Relaxed surfaces of GaMnO3 (P-1)

Miller indices refer to the conventional cell with roughly a = 5.5 Å, b = 5.3 Å, c = 5.3 Å, alpha = 56.5°, beta = 55.0°, gamma = 56.0°. A slab's termination, or an adsorbate's site, needn't be the most stable one. Unless it was free, the lattice is the bulk crystal's, which may come from another functional.

A (111) slab (6 Ga, 6 Mn and 18 O atoms), relaxed in r2SCAN:
30
Lattice="4.9073 0 0 2.2954 4.4618 0 0 0 27.3939" pbc="T T F"
O 1.685 2.503 7.863
Ga 2.476 4.084 7.895
O 4.161 1.148 8.011
O 4.236 4.185 8.022
Mn 5.076 2.544 8.93
Mn 2.649 1.02 9.207
O 3.621 2.379 10.228
O 1.108 0.921 10.335
O 5.917 3.631 10.287
Ga 2.699 3.823 11.175
Ga 5.241 2.272 11.672
O 4.511 0.701 12.45
O 2.025 2.461 12.561
O 4.253 3.711 12.575
Mn 2.916 0.7 13.44
Mn 2.832 3.54 13.95
O 1.495 0.528 14.815
O 3.723 1.779 14.829
O 6.144 3.539 14.94
Ga 5.414 1.968 15.718
Ga 3.049 0.416 16.215
O 4.738 0.609 17.103
O 4.64 3.318 17.055
O 2.127 1.86 17.162
Mn 3.099 3.219 18.183
Mn 5.58 1.696 18.46
O 1.512 0.054 19.368
O 6.494 3.091 19.378
Ga 3.272 0.155 19.495
O 4.062 1.736 19.527

A (1-10) slab (8 Ga, 8 Mn and 24 O atoms), relaxed in r2SCAN:
40
Lattice="5.3759 0 0 -0.9225 7.208 0 0 0 23.7901" pbc="T T F"
O -0.083 1.615 7.189
O 1.334 4.37 7.378
O 2.613 6.505 7.35
Mn 3.774 1.075 8.003
Ga 1.157 2.615 8.047
Mn 0.885 6.112 8.012
Ga 3.12 4.752 8.102
O 3.142 2.868 8.409
O 1.953 0.667 8.783
O -0.683 5.446 8.887
O 2.228 5.275 9.79
O 0.599 2.879 9.879
O 4.689 0.697 9.952
Ga 1.255 0.988 10.566
Mn 4.199 2.43 10.582
Ga 3.722 6.106 10.603
Mn 0.716 4.63 10.67
O 0.242 6.403 11.253
O 4.316 4.195 11.373
O 2.694 1.795 11.489
O 0.214 1.616 12.302
O 3.045 6.424 12.418
O 1.744 4.216 12.537
Mn 1.269 5.989 13.121
Mn 4.085 0.98 13.211
Ga 1.654 2.423 13.224
Ga 3.639 4.513 13.187
O 3.594 2.715 13.839
O 2.308 0.532 13.911
O -0.243 5.343 14.001
O 2.668 5.173 14.904
O 0.955 2.743 15.007
O 5.14 0.543 15.379
Ga 1.75 0.797 15.743
Ga 4.24 5.867 15.688
Mn 4.509 2.336 15.787
Mn 1.1 4.507 15.779
O 4.748 4.114 16.441
O 0.65 6.25 16.412
O 2.99 1.796 16.602

A (1-10) slab with OH added as an adsorbate (6 Ga, 1 H, 6 Mn and 19 O atoms, net moment 1 μB), relaxed in r2SCAN with the first 17 atoms held:
32
Lattice="5.3759 0 0 -0.9225 7.208 0 0 0 21.2159" pbc="T T F"
O -0.079 1.622 5.942
O 1.356 4.369 6.13
O 2.628 6.501 6.109
Mn 3.777 1.074 6.747
Ga 1.167 2.62 6.798
Mn 0.889 6.104 6.751
Ga 3.136 4.757 6.876
O 3.152 2.866 7.17
O 1.953 0.661 7.518
O -0.665 5.441 7.644
O 0.606 2.891 8.628
O 2.224 5.277 8.562
O 4.699 0.688 8.701
Ga 1.237 0.955 9.288
Mn 4.216 2.431 9.302
Mn 0.693 4.648 9.417
Ga 3.671 6.124 9.427
O 0.201 6.397 10.015
O 4.288 4.198 10.08
O 2.703 1.757 10.2
O 0.115 1.692 11.032
O 2.951 6.44 11.206
O 1.726 4.219 11.475
Ga 1.68 2.316 11.851
Ga 3.713 4.433 11.901
Mn 1.139 5.998 11.943
Mn 3.966 0.991 12.002
O 2.211 0.569 12.546
O 3.445 2.715 12.581
O -0.385 5.399 12.761
H 4.342 6.852 13.293
O 4.823 0.527 13.441

A (1-10) slab (6 Ga, 6 Mn and 18 O atoms), relaxed in r2SCAN with the first 17 atoms held:
30
Lattice="5.3759 0 0 -0.9225 7.208 0 0 0 21.2159" pbc="T T F"
O -0.079 1.622 5.942
O 1.356 4.369 6.13
O 2.628 6.501 6.109
Mn 3.777 1.074 6.747
Ga 1.167 2.62 6.798
Mn 0.889 6.104 6.751
Ga 3.136 4.757 6.876
O 3.152 2.866 7.17
O 1.953 0.661 7.518
O -0.665 5.441 7.644
O 0.606 2.891 8.628
O 2.224 5.277 8.562
O 4.699 0.688 8.701
Ga 1.237 0.955 9.288
Mn 4.216 2.431 9.302
Mn 0.693 4.648 9.417
Ga 3.671 6.124 9.427
O 0.208 6.392 10.016
O 4.301 4.189 10.088
O 2.683 1.803 10.156
O 0.195 1.641 11.074
O 2.954 6.419 11.198
O 1.752 4.215 11.541
Ga 1.769 2.325 11.841
Ga 3.74 4.461 11.918
Mn 4.016 0.977 11.964
Mn 1.129 6.006 11.969
O 2.279 0.577 12.61
O 3.545 2.713 12.587
O -0.39 5.455 12.775

A (1-10) slab (6 Ga, 6 Mn and 18 O atoms), relaxed in HSE06+D4 with the first 17 atoms held:
30
Lattice="5.3759 0 0 -0.9225 7.208 0 0 0 21.2159" pbc="T T F"
O -0.079 1.622 5.942
O 1.356 4.369 6.13
O 2.628 6.501 6.109
Mn 3.777 1.074 6.747
Ga 1.167 2.62 6.798
Mn 0.889 6.104 6.751
Ga 3.136 4.757 6.876
O 3.152 2.866 7.17
O 1.953 0.661 7.518
O -0.665 5.441 7.644
O 0.606 2.891 8.628
O 2.224 5.277 8.562
O 4.699 0.688 8.701
Ga 1.237 0.955 9.288
Mn 4.216 2.431 9.302
Mn 0.693 4.648 9.417
Ga 3.671 6.124 9.427
O 0.209 6.387 10.002
O 2.683 1.808 10.139
O 4.309 4.185 10.08
O 0.208 1.633 11.073
O 2.951 6.424 11.188
O 1.767 4.221 11.547
Ga 1.783 2.326 11.815
Ga 3.753 4.453 11.904
Mn 4.025 0.973 11.953
Mn 1.137 6.013 11.961
O 2.296 0.584 12.593
O 3.56 2.708 12.558
O -0.389 5.464 12.748

A (1-10) slab with OH added as an adsorbate (6 Ga, 1 H, 6 Mn and 19 O atoms, net moment 1 μB), relaxed in HSE06+D4 with the first 17 atoms held:
32
Lattice="5.3759 0 0 -0.9225 7.208 0 0 0 21.2159" pbc="T T F"
O -0.079 1.622 5.942
O 1.356 4.369 6.13
O 2.628 6.501 6.109
Mn 3.777 1.074 6.747
Ga 1.167 2.62 6.798
Mn 0.889 6.104 6.751
Ga 3.136 4.757 6.876
O 3.152 2.866 7.17
O 1.953 0.661 7.518
O -0.665 5.441 7.644
O 0.606 2.891 8.628
O 2.224 5.277 8.562
O 4.699 0.688 8.701
Ga 1.237 0.955 9.288
Mn 4.216 2.431 9.302
Mn 0.693 4.648 9.417
Ga 3.671 6.124 9.427
O 0.212 6.389 10.008
O 4.304 4.192 10.079
O 2.687 1.797 10.151
O 0.156 1.673 11.049
O 2.974 6.442 11.213
O 1.779 4.222 11.534
Ga 1.739 2.313 11.818
Ga 3.755 4.425 11.901
Mn 1.174 5.998 11.956
Mn 4.038 0.973 12.054
O 2.271 0.576 12.539
O 3.51 2.696 12.557
O -0.358 5.405 12.754
H 4.39 6.809 13.313
O 4.871 0.482 13.48
